Relaxed structures from a DFT study of these cases, among others:
- tricarbonyl(2,3-dimethylbutadiene)ruthenium adsorbed on a full inhibitor layer of butanal (bound by butanal → C4H7O* + ½ H2; 3.8 per nm²) on bare Ru(0001)
- the reaction Ru(dmbd)(CO)3 → Ru(dmbd)(CO)2* + CO* (Ru(dmbd)(CO)3 = tricarbonyl(2,3-dimethylbutadiene)ruthenium) at a full inhibitor layer of butanal (bound by butanal → C4H7O* + ½ H2; 3.8 per nm²) on bare Ru(0001)
- the reaction Ru(dmbd)(CO)3 → C9H9O3Ru* + H* (by C-H scission; Ru(dmbd)(CO)3 = tricarbonyl(2,3-dimethylbutadiene)ruthenium) at a full inhibitor layer of butanal (bound by butanal → C4H7O* + ½ H2; 3.8 per nm²) on bare Ru(0001)
- the reaction [C4H7O]* + Ru(dmbd)(CO)3 → [C4H7O]Ru(dmbd)(CO)2* + CO (Ru(dmbd)(CO)3 = tricarbonyl(2,3-dimethylbutadiene)ruthenium) at a full inhibitor layer of butanal (bound by butanal → C4H7O* + ½ H2; 3.8 per nm²) on bare Ru(0001)
- tricarbonyl(2,3-dimethylbutadiene)ruthenium adsorbed on a full inhibitor layer of butanal (bound by butanal → C4H7O* + ½ H2; 3.8 per nm²), less one molecule per cell, on bare Ru(0001)
- the reaction Ru(dmbd)(CO)3 → Ru(dmbd)(CO)2* + CO* (Ru(dmbd)(CO)3 = tricarbonyl(2,3-dimethylbutadiene)ruthenium) at a full inhibitor layer of butanal (bound by butanal → C4H7O* + ½ H2; 3.8 per nm²), less one molecule per cell, on bare Ru(0001)
- the reaction [C4H7O]* + Ru(dmbd)(CO)3 → [C4H7O]Ru(dmbd)(CO)2* + CO (Ru(dmbd)(CO)3 = tricarbonyl(2,3-dimethylbutadiene)ruthenium) at a full inhibitor layer of butanal (bound by butanal → C4H7O* + ½ H2; 3.8 per nm²), less one molecule per cell, on bare Ru(0001)
- the reaction Ru(dmbd)(CO)3 → C9H9O3Ru* + H* (by C-H scission; Ru(dmbd)(CO)3 = tricarbonyl(2,3-dimethylbutadiene)ruthenium) at a full inhibitor layer of butanal (bound by butanal → C4H7O* + ½ H2; 3.8 per nm²), less one molecule per cell, on bare Ru(0001)

They can include metastable forms and reference structures, such as a clean host or a free molecule. Learned potentials proposed many of the starting structures, and made any amorphous part.

A slab (C33H52O9Ru101), relaxed in r2SCAN+rVV10 with the first 50 atoms held:
195
Lattice="13.485 0 0 -6.7425 11.6784 0 0 0 30" pbc="T T F"
Ru 0 1.557 6
Ru 2.697 1.557 6
Ru 5.394 1.557 6
Ru 8.091 1.557 6
Ru 10.788 1.557 6
Ru -1.349 3.893 6
Ru 1.348 3.893 6
Ru 4.045 3.893 6
Ru 6.742 3.893 6
Ru 9.439 3.893 6
Ru -2.697 6.229 6
Ru 0 6.229 6
Ru 2.697 6.229 6
Ru 5.394 6.229 6
Ru 8.091 6.229 6
Ru -4.046 8.564 6
Ru -1.349 8.564 6
Ru 1.348 8.564 6
Ru 4.045 8.564 6
Ru 6.742 8.564 6
Ru -5.394 10.9 6
Ru -2.697 10.9 6
Ru 0 10.9 6
Ru 2.697 10.9 6
Ru 5.394 10.9 6
Ru 1.348 0.779 8.126
Ru 4.045 0.779 8.126
Ru 6.742 0.779 8.126
Ru 9.439 0.779 8.126
Ru 12.136 0.779 8.126
Ru 0 3.114 8.126
Ru 2.697 3.114 8.126
Ru 5.394 3.114 8.126
Ru 8.091 3.114 8.126
Ru 10.788 3.114 8.126
Ru -1.349 5.45 8.126
Ru 1.348 5.45 8.126
Ru 4.045 5.45 8.126
Ru 6.742 5.45 8.126
Ru 9.439 5.45 8.126
Ru -2.697 7.786 8.126
Ru 0 7.786 8.126
Ru 2.697 7.786 8.126
Ru 5.394 7.786 8.126
Ru 8.091 7.786 8.126
Ru -4.046 10.121 8.126
Ru -1.349 10.121 8.126
Ru 1.348 10.121 8.126
Ru 4.045 10.121 8.126
Ru 6.742 10.121 8.126
Ru 8.085 1.556 10.237
Ru 10.81 1.553 10.232
Ru 9.44 3.878 10.24
Ru 2.688 6.237 10.247
Ru 5.402 6.228 10.248
Ru 8.083 6.234 10.237
Ru -1.343 8.553 10.238
Ru 4.046 8.567 10.237
Ru 6.752 8.564 10.249
Ru -5.386 10.903 10.233
Ru -2.69 10.888 10.237
Ru -0.005 10.907 10.245
Ru 2.705 10.878 10.234
Ru 5.379 10.907 10.231
Ru 0 1.539 10.259
Ru 2.694 1.576 10.26
Ru 5.402 1.552 10.251
Ru -1.349 3.881 10.258
Ru 1.34 3.877 10.253
Ru 4.046 3.868 10.264
Ru 6.733 3.899 10.277
Ru -2.693 6.232 10.273
Ru -0.003 6.225 10.255
Ru -4.049 8.561 10.273
Ru 1.351 8.552 10.253
Ru 3.99 0.729 12.342
Ru 9.414 0.721 12.346
Ru 1.346 0.779 12.293
Ru 6.776 0.781 12.292
Ru 12.123 0.779 12.292
Ru 5.348 3.091 12.326
Ru 8.132 3.11 12.276
Ru 10.72 3.103 12.32
Ru -1.354 5.401 12.305
Ru 1.359 5.452 12.268
Ru 4.055 5.483 12.264
Ru 9.439 5.451 12.281
Ru 0.016 7.747 12.302
Ru 5.385 7.807 12.288
Ru 8.096 7.767 12.337
Ru -4.054 10.12 12.277
Ru -1.323 10.123 12.285
Ru 1.371 10.111 12.26
Ru 4.044 10.144 12.275
Ru -0.051 3.063 12.442
Ru 2.741 3.197 12.402
Ru 6.733 5.406 12.382
Ru -2.663 7.763 12.37
Ru 2.677 7.788 12.404
Ru 6.725 10.161 12.426
O 1.887 4.425 14.023
O 4.177 2.789 14.113
O 9.376 2.898 14.081
H 8.95 5.497 14.246
C 7.961 6.074 14.223
C 3.921 7.104 14.245
C -1.385 8.645 14.246
C 6.338 10.303 14.217
C 8.387 0.669 14.293
H 7.381 1.162 14.302
H 2.082 1.345 14.321
H -0.62 5.116 14.328
H 3.96 5.976 14.335
O 8.041 7.382 14.338
O 5.08 7.734 14.294
H -0.401 8.091 14.321
O -1.307 9.952 14.308
C 2.978 0.703 14.358
C 4.185 1.457 14.376
C 9.484 1.58 14.361
C 0.864 3.6 14.359
C -0.496 4.015 14.409
C 6.797 5.34 14.604
C 2.724 7.766 14.634
C -2.543 7.878 14.573
H -3.835 10.215 14.566
H 1.275 10.226 14.573
H 7.269 3.238 14.822
H -3.416 8.467 14.828
H 5.049 1.092 14.931
H 6.035 6.033 14.945
H 1.055 6.413 14.944
H 2.953 8.787 14.931
H 10.354 1.3 14.954
H 1.158 2.785 15.021
H -2.846 5.784 15.11
C 1.709 11.086 15.121
C -3.998 11.123 15.172
H 11.093 3.567 15.34
O 6.045 10.386 15.35
H 2.764 10.844 15.296
H -1.194 2.291 15.449
C 6.847 4.056 15.402
H -5.06 11.101 15.418
C -1.33 3.378 15.498
C -2.376 6.691 15.497
C 1.672 7.11 15.511
H 5.817 3.769 15.627
H -1.311 6.465 15.59
H 1.004 7.902 15.868
H -2.135 10.814 16.244
H -0.097 11.423 16.259
H 2.849 5.507 16.378
H 5.87 7.882 16.374
C 0.96 11.226 16.442
H 8.707 4.408 16.465
C -3.185 11 16.454
C 7.656 4.211 16.691
C 2.269 6.37 16.71
H -4.019 7.242 16.783
C -0.896 3.88 16.879
C -2.955 7.012 16.875
H 8.116 0.368 17.03
H -1.014 4.96 16.963
H -3.563 10.165 17.049
H 1.034 10.309 17.031
H 3.465 0.23 17.051
H 0.152 3.648 17.067
H 3.873 9.015 17.085
H 7.613 3.298 17.289
H 7.282 5.037 17.3
H 2.923 7.018 17.298
H 7.341 7.84 17.343
H -2.456 7.878 17.316
C 0.444 0.709 17.386
C 11.132 0.744 17.412
O 1.304 1.483 17.389
H 1.476 6.005 17.367
C 6.254 7.871 17.395
Ru 5.767 11.163 17.47
O 10.272 1.49 17.623
H -2.85 6.167 17.559
H -1.495 3.417 17.664
H 5.909 6.944 17.866
C 4.391 9.504 17.904
C 5.724 9.036 18.17
H -5.015 8.938 18.618
H 3.748 9.821 18.717
C 6.527 9.818 19.039
C 7.945 9.489 19.397
H -4.98 10.402 19.607
C 5.88 11.013 19.561
H 4.894 10.927 20.01
H 13.266 0.024 20.099
H 7.967 8.877 20.306

A slab (C24H42O6Ru100), relaxed in r2SCAN+rVV10 with the first 50 atoms held:
172
Lattice="13.485 0 0 -6.7425 11.6784 0 0 0 25" pbc="T T F"
Ru 0 1.557 6
Ru 2.697 1.557 6
Ru 5.394 1.557 6
Ru 8.091 1.557 6
Ru 10.788 1.557 6
Ru -1.349 3.893 6
Ru 1.348 3.893 6
Ru 4.045 3.893 6
Ru 6.742 3.893 6
Ru 9.439 3.893 6
Ru -2.697 6.229 6
Ru 0 6.229 6
Ru 2.697 6.229 6
Ru 5.394 6.229 6
Ru 8.091 6.229 6
Ru -4.046 8.564 6
Ru -1.349 8.564 6
Ru 1.348 8.564 6
Ru 4.045 8.564 6
Ru 6.742 8.564 6
Ru -5.394 10.9 6
Ru -2.697 10.9 6
Ru 0 10.9 6
Ru 2.697 10.9 6
Ru 5.394 10.9 6
Ru 1.348 0.779 8.126
Ru 4.045 0.779 8.126
Ru 6.742 0.779 8.126
Ru 9.439 0.779 8.126
Ru 12.136 0.779 8.126
Ru 0 3.114 8.126
Ru 2.697 3.114 8.126
Ru 5.394 3.114 8.126
Ru 8.091 3.114 8.126
Ru 10.788 3.114 8.126
Ru -1.349 5.45 8.126
Ru 1.348 5.45 8.126
Ru 4.045 5.45 8.126
Ru 6.742 5.45 8.126
Ru 9.439 5.45 8.126
Ru -2.697 7.786 8.126
Ru 0 7.786 8.126
Ru 2.697 7.786 8.126
Ru 5.394 7.786 8.126
Ru 8.091 7.786 8.126
Ru -4.046 10.121 8.126
Ru -1.349 10.121 8.126
Ru 1.348 10.121 8.126
Ru 4.045 10.121 8.126
Ru 6.742 10.121 8.126
Ru 10.796 1.536 10.243
Ru 2.691 1.56 10.249
Ru 5.379 1.552 10.249
Ru 8.085 1.557 10.246
Ru 4.036 3.895 10.249
Ru 9.433 3.885 10.242
Ru -0.001 6.221 10.242
Ru 5.385 6.216 10.247
Ru 8.087 6.234 10.232
Ru -1.354 8.567 10.234
Ru 6.749 8.556 10.234
Ru -5.398 10.893 10.248
Ru -2.688 10.901 10.247
Ru 2.701 10.89 10.242
Ru 5.373 10.901 10.248
Ru -0.015 1.553 10.25
Ru -1.352 3.882 10.271
Ru 1.352 3.885 10.256
Ru 6.731 3.894 10.265
Ru -2.698 6.234 10.275
Ru 2.693 6.224 10.258
Ru -4.046 8.561 10.271
Ru 1.353 8.557 10.254
Ru 4.036 8.566 10.257
Ru -0.019 10.909 10.257
Ru 1.339 0.769 12.283
Ru 6.747 0.797 12.309
Ru 12.121 0.76 12.291
Ru 2.747 3.13 12.319
Ru 5.386 3.118 12.28
Ru 8.14 3.131 12.271
Ru 10.725 3.118 12.311
Ru -1.298 5.441 12.298
Ru 1.296 5.465 12.32
Ru 4.034 5.458 12.279
Ru 9.435 5.454 12.267
Ru 0.007 7.788 12.288
Ru 2.675 7.76 12.298
Ru 5.37 7.77 12.267
Ru 8.081 7.751 12.329
Ru -4.058 10.115 12.285
Ru -1.331 10.114 12.32
Ru 1.349 10.108 12.269
Ru 6.726 10.143 12.29
Ru 9.37 0.745 12.395
Ru 3.97 0.787 12.397
Ru -0.086 3.065 12.391
Ru 6.702 5.422 12.364
Ru -2.682 7.758 12.376
Ru 4.001 10.071 12.391
O 9.281 2.983 14.109
O 0.084 5.335 14.084
C 2.671 0.529 14.187
H 1.588 0.916 14.155
H 7.21 1.423 14.167
H 5.585 8.208 14.189
C -1.409 8.428 14.249
C 5.393 9.337 14.189
C 8.162 0.809 14.269
O 3.151 2.89 14.331
O 7.819 7.414 14.339
H -0.432 7.845 14.319
O -1.297 9.74 14.326
O 6.459 10.074 14.332
C 9.313 1.657 14.383
C 0.253 4.029 14.405
C 7.647 6.101 14.354
H -4.413 10.068 14.405
C 3.536 1.632 14.487
C -0.826 3.134 14.526
H -1.819 3.593 14.543
H 8.548 5.48 14.534
H 3.292 7.699 14.505
C 6.396 5.452 14.555
C -2.591 7.707 14.588
C 4.067 9.708 14.565
H 5.571 3.474 14.763
H 1.22 3.778 14.842
H 5.565 6.119 14.79
H 0.881 10.445 14.752
H -3.034 5.595 14.869
H -3.424 8.337 14.884
H 12.336 1.033 14.964
C -3.99 10.929 14.981
H 10.109 1.348 15.063
C 3.203 8.608 15.141
H 2.148 8.883 15.12
H 4.018 10.666 15.082
H 4.379 1.459 15.164
H 7.28 3.609 15.183
H -2.945 10.685 15.166
C 6.316 4.118 15.258
C 1.237 11.354 15.253
C -0.685 1.924 15.415
C -2.52 6.417 15.381
H 0.374 1.678 15.523
H -1.48 6.096 15.463
H 2.196 11.12 15.717
H 5.98 0.2 15.872
H -5.839 11.153 16.101
C 6.961 0.046 16.326
C -4.779 10.991 16.288
H 4.654 7.889 16.592
C 3.614 8.224 16.563
H 11.145 2.462 16.724
C 5.905 4.282 16.72
H 9.303 6.897 16.689
H 7.255 0.964 16.844
C 12.2 2.183 16.796
H 4.922 4.754 16.794
C -3.132 6.603 16.767
H -4.675 10.053 16.837
H 2.348 0.125 16.913
H 2.982 7.422 16.951
H 0.119 10.926 17.063
H 5.851 3.314 17.224
H 3.525 9.083 17.234
H -0.763 3.005 17.291
H 6.623 4.908 17.256
H -3.076 5.678 17.346
H -2.607 7.384 17.324
H 12.277 1.297 17.431

A slab (C33H52O9Ru101), relaxed in r2SCAN+rVV10 with the first 50 atoms held:
195
Lattice="13.485 0 0 -6.7425 11.6784 0 0 0 30" pbc="T T F"
Ru 0 1.557 6
Ru 2.697 1.557 6
Ru 5.394 1.557 6
Ru 8.091 1.557 6
Ru 10.788 1.557 6
Ru -1.349 3.893 6
Ru 1.348 3.893 6
Ru 4.045 3.893 6
Ru 6.742 3.893 6
Ru 9.439 3.893 6
Ru -2.697 6.229 6
Ru 0 6.229 6
Ru 2.697 6.229 6
Ru 5.394 6.229 6
Ru 8.091 6.229 6
Ru -4.046 8.564 6
Ru -1.349 8.564 6
Ru 1.348 8.564 6
Ru 4.045 8.564 6
Ru 6.742 8.564 6
Ru -5.394 10.9 6
Ru -2.697 10.9 6
Ru 0 10.9 6
Ru 2.697 10.9 6
Ru 5.394 10.9 6
Ru 1.348 0.779 8.126
Ru 4.045 0.779 8.126
Ru 6.742 0.779 8.126
Ru 9.439 0.779 8.126
Ru 12.136 0.779 8.126
Ru 0 3.114 8.126
Ru 2.697 3.114 8.126
Ru 5.394 3.114 8.126
Ru 8.091 3.114 8.126
Ru 10.788 3.114 8.126
Ru -1.349 5.45 8.126
Ru 1.348 5.45 8.126
Ru 4.045 5.45 8.126
Ru 6.742 5.45 8.126
Ru 9.439 5.45 8.126
Ru -2.697 7.786 8.126
Ru 0 7.786 8.126
Ru 2.697 7.786 8.126
Ru 5.394 7.786 8.126
Ru 8.091 7.786 8.126
Ru -4.046 10.121 8.126
Ru -1.349 10.121 8.126
Ru 1.348 10.121 8.126
Ru 4.045 10.121 8.126
Ru 6.742 10.121 8.126
Ru 10.794 1.54 10.237
Ru 2.685 1.555 10.237
Ru 5.388 1.565 10.246
Ru -1.349 3.885 10.25
Ru 1.345 3.893 10.236
Ru 4.053 3.876 10.248
Ru 9.443 3.884 10.238
Ru 0.001 6.221 10.249
Ru 8.077 6.224 10.236
Ru -1.348 8.564 10.226
Ru 1.354 8.56 10.237
Ru 6.742 8.558 10.23
Ru -5.396 10.901 10.244
Ru -0.01 1.56 10.256
Ru 8.093 1.558 10.259
Ru 6.715 3.9 10.293
Ru -2.696 6.239 10.255
Ru 2.695 6.228 10.256
Ru 5.393 6.216 10.27
Ru -4.048 8.562 10.263
Ru 4.044 8.564 10.269
Ru -2.692 10.898 10.256
Ru -0.006 10.902 10.251
Ru 2.705 10.891 10.255
Ru 5.373 10.897 10.252
Ru 1.34 0.779 12.26
Ru 6.754 0.771 12.274
Ru 12.119 0.778 12.279
Ru 2.668 3.118 12.282
Ru 8.147 3.149 12.277
Ru 10.728 3.117 12.302
Ru -1.371 5.433 12.263
Ru 1.327 5.442 12.316
Ru 4.043 5.435 12.302
Ru 9.439 5.469 12.265
Ru 0.026 7.772 12.304
Ru 2.669 7.762 12.301
Ru 5.379 7.771 12.304
Ru 8.088 7.783 12.296
Ru -4.043 10.121 12.285
Ru -1.315 10.1 12.295
Ru 1.369 10.099 12.274
Ru 6.74 10.158 12.292
Ru 3.987 0.742 12.355
Ru 9.358 0.747 12.429
Ru -0.038 3.083 12.36
Ru 5.34 3.071 12.374
Ru 6.731 5.422 12.418
Ru -2.657 7.752 12.36
Ru 4.02 10.086 12.404
H 4.009 6.938 13.353
O 9.591 3.053 14.076
H -0.268 7.922 14.228
C -1.299 8.459 14.188
H 7.445 1.724 14.3
O 5.113 2.473 14.34
C 1.009 3.836 14.297
O 1.035 5.158 14.323
C 7.928 6.35 14.292
O 7.96 7.659 14.32
C 5.517 9.479 14.306
O -1.256 9.762 14.322
O 6.586 10.222 14.329
C 8.302 1.031 14.408
C 4.778 1.171 14.366
C 9.546 1.728 14.38
H 1.999 3.338 14.441
H 8.92 5.823 14.361
H 5.694 8.375 14.384
H -3.515 10.28 14.438
C 3.419 0.772 14.503
C -0.164 3.068 14.548
C -2.399 7.62 14.549
C 6.805 5.549 14.647
C 4.197 9.935 14.602
H 5.562 0.462 14.652
H 0.743 1.129 14.68
H 2.776 1.615 14.749
H -1.02 3.654 14.882
H -2.724 5.489 14.885
H 5.923 6.126 14.93
H 12.521 1.123 14.973
H 10.366 1.376 15.009
H -1.05 6.008 14.971
H -3.264 8.141 14.957
H 4.183 10.966 14.956
H 3.554 7.955 15.12
H 0.625 10.896 15.133
H -4.897 11.138 15.105
C -3.806 11.137 15.082
C -0.053 1.703 15.173
C -2.077 6.304 15.226
H 2.284 9.145 15.249
H 8.004 3.889 15.267
C 3.351 8.986 15.428
C 1.324 11.666 15.474
H 6.289 3.671 15.556
C 7.093 4.401 15.583
H 2.802 5.044 15.67
H 2.263 11.168 15.7
H 4.218 3.907 16.053
C 3.491 4.633 16.397
H 1.61 7.045 16.544
H -2.184 10.736 16.468
C -3.268 10.851 16.484
H 6.599 1.183 16.56
C 7.534 0.65 16.748
C 0.217 1.756 16.674
C -2.218 6.439 16.743
H 0.835 5.503 16.807
H 1.148 2.296 16.873
C 3.686 9.149 16.913
H -3.709 9.936 16.885
C 7.283 4.94 17.003
H -3.254 6.666 17.009
H 0.304 0.752 17.096
H 8.254 1.377 17.134
H 8.133 5.625 17.053
H -1.597 7.254 17.12
H 4.739 8.918 17.093
H -0.587 2.281 17.198
H 3.512 10.175 17.248
H -3.524 11.671 17.158
H -1.929 5.519 17.256
H 6.396 5.485 17.336
C 1.275 6.354 17.326
H 3.085 8.488 17.539
H 0.606 11.583 17.524
H 7.462 4.127 17.71
C 3.458 5.048 17.712
H 0.508 6.856 17.914
C 2.424 5.959 18.2
H 4.885 3.635 18.508
C 4.285 4.494 18.793
O 2.55 1.149 19.356
C 2.425 2.289 19.393
H 4.85 5.201 19.395
C 2.527 6.425 19.529
Ru 2.293 4.179 19.583
O -0.783 4.192 19.658
C 0.363 4.176 19.666
H 1.721 7.039 19.911
H 3.492 6.595 19.987
C 2.705 4.213 21.423
O 2.942 4.277 22.542

A slab (C33H52O9Ru101), relaxed in r2SCAN+rVV10 with the first 50 atoms held:
195
Lattice="13.485 0 0 -6.7425 11.6784 0 0 0 30" pbc="T T F"
Ru 0 1.557 6
Ru 2.697 1.557 6
Ru 5.394 1.557 6
Ru 8.091 1.557 6
Ru 10.788 1.557 6
Ru -1.349 3.893 6
Ru 1.348 3.893 6
Ru 4.045 3.893 6
Ru 6.742 3.893 6
Ru 9.439 3.893 6
Ru -2.697 6.229 6
Ru 0 6.229 6
Ru 2.697 6.229 6
Ru 5.394 6.229 6
Ru 8.091 6.229 6
Ru -4.046 8.564 6
Ru -1.349 8.564 6
Ru 1.348 8.564 6
Ru 4.045 8.564 6
Ru 6.742 8.564 6
Ru -5.394 10.9 6
Ru -2.697 10.9 6
Ru 0 10.9 6
Ru 2.697 10.9 6
Ru 5.394 10.9 6
Ru 1.348 0.779 8.126
Ru 4.045 0.779 8.126
Ru 6.742 0.779 8.126
Ru 9.439 0.779 8.126
Ru 12.136 0.779 8.126
Ru 0 3.114 8.126
Ru 2.697 3.114 8.126
Ru 5.394 3.114 8.126
Ru 8.091 3.114 8.126
Ru 10.788 3.114 8.126
Ru -1.349 5.45 8.126
Ru 1.348 5.45 8.126
Ru 4.045 5.45 8.126
Ru 6.742 5.45 8.126
Ru 9.439 5.45 8.126
Ru -2.697 7.786 8.126
Ru 0 7.786 8.126
Ru 2.697 7.786 8.126
Ru 5.394 7.786 8.126
Ru 8.091 7.786 8.126
Ru -4.046 10.121 8.126
Ru -1.349 10.121 8.126
Ru 1.348 10.121 8.126
Ru 4.045 10.121 8.126
Ru 6.742 10.121 8.126
Ru 10.794 1.538 10.243
Ru -0.013 1.552 10.246
Ru 2.692 1.558 10.247
Ru 5.382 1.551 10.246
Ru 8.084 1.557 10.247
Ru 4.037 3.892 10.243
Ru 9.432 3.885 10.243
Ru -0.003 6.22 10.239
Ru 8.087 6.231 10.23
Ru -1.353 8.568 10.234
Ru 1.353 8.558 10.249
Ru 6.747 8.555 10.234
Ru -5.395 10.895 10.244
Ru -2.685 10.9 10.246
Ru 2.704 10.888 10.244
Ru 5.372 10.901 10.247
Ru -1.353 3.881 10.268
Ru 1.349 3.884 10.257
Ru 6.728 3.895 10.266
Ru -2.698 6.233 10.274
Ru 2.697 6.225 10.26
Ru 5.389 6.217 10.251
Ru -4.045 8.56 10.267
Ru 4.034 8.564 10.257
Ru -0.017 10.909 10.255
Ru 1.346 0.772 12.282
Ru 6.746 0.795 12.31
Ru 12.122 0.762 12.288
Ru 2.749 3.118 12.312
Ru 5.379 3.123 12.278
Ru 8.137 3.13 12.273
Ru 10.727 3.121 12.309
Ru -1.294 5.438 12.291
Ru 4.055 5.453 12.305
Ru 9.433 5.456 12.268
Ru 0.006 7.79 12.288
Ru 2.671 7.78 12.315
Ru 5.373 7.778 12.27
Ru 8.085 7.754 12.319
Ru -4.052 10.115 12.28
Ru -1.325 10.11 12.322
Ru 1.359 10.098 12.27
Ru 6.737 10.15 12.277
Ru 9.37 0.747 12.386
Ru 3.98 0.784 12.385
Ru -0.086 3.057 12.385
Ru 6.7 5.423 12.372
Ru 1.287 5.459 12.355
Ru -2.683 7.756 12.374
Ru 4.012 10.067 12.394
H 2.695 6.2 13.349
O 9.239 2.978 14.115
O 0.022 5.306 14.096
C 2.679 0.523 14.185
H 1.597 0.917 14.164
H 7.177 1.39 14.162
C -1.409 8.4 14.249
C 5.48 9.42 14.225
C 8.142 0.789 14.254
O 3.181 2.876 14.32
C 7.659 6.127 14.337
O 7.837 7.441 14.323
H -0.439 7.807 14.321
H 5.651 8.301 14.26
O -1.282 9.711 14.323
O 6.556 10.15 14.311
C 9.279 1.653 14.382
C 0.195 3.996 14.402
H -4.416 10.061 14.372
C 3.555 1.615 14.483
C -0.887 3.1 14.499
H -1.877 3.57 14.511
H 8.557 5.501 14.515
C 6.409 5.49 14.573
C -2.604 7.7 14.585
C 4.164 9.839 14.584
H 0.927 10.4 14.722
H -3.082 5.589 14.827
H 5.59 6.169 14.815
H 12.279 0.995 14.932
H 1.151 3.748 14.865
H -3.424 8.347 14.88
H 3.624 7.814 15.026
C -3.971 10.91 14.954
H 4.139 10.851 14.989
H 10.074 1.345 15.063
H 7.196 3.559 15.06
H 5.432 3.659 15.096
H -2.924 10.658 15.11
H 4.399 1.438 15.157
C 1.251 11.321 15.226
C 6.356 4.195 15.346
H 2.305 8.931 15.253
C -0.768 1.893 15.394
C -2.578 6.4 15.365
C 3.382 8.821 15.388
H 0.289 1.655 15.546
H -1.549 6.058 15.472
H 1.997 5.829 15.642
H 2.22 11.117 15.682
H 5.982 0.1 15.867
H 3.346 4.62 16.004
H -5.775 11.177 16.145
C -4.72 10.949 16.285
C 0.229 11.65 16.309
C 2.639 5.352 16.372
H 11.006 2.428 16.636
H 0.16 6.462 16.578
H 9.208 6.881 16.621
C 12.061 2.164 16.747
C -3.234 6.577 16.732
H 7.244 0.89 16.836
H -4.65 9.981 16.785
H 2.465 0.029 16.933
C 6.409 4.467 16.851
H 0.894 8.037 16.872
C 3.763 8.939 16.865
H 4.841 8.806 16.991
H 0.16 10.839 17.039
H 7.364 4.923 17.123
H -0.931 3.007 17.238
H 5.612 5.149 17.156
H -3.2 5.65 17.307
H -2.726 7.352 17.312
H 3.505 9.926 17.26
H 12.135 1.296 17.406
H 6.3 3.542 17.424
C 0.483 7.145 17.363
H 3.26 8.188 17.473
C 2.535 5.63 17.718
H -0.386 7.463 17.94
C 1.518 6.535 18.253
H 3.835 4.06 18.431
O 1.338 1.673 18.653
C 3.265 4.918 18.773
C 1.254 2.794 18.893
Ru 1.21 4.626 19.411
C -0.714 4.724 19.493
O -1.857 4.792 19.536
H 3.823 5.521 19.486
C 1.558 6.831 19.638
H 0.761 7.448 20.037
H 2.5 6.907 20.163
C 1.571 4.346 21.244
O 1.788 4.216 22.361
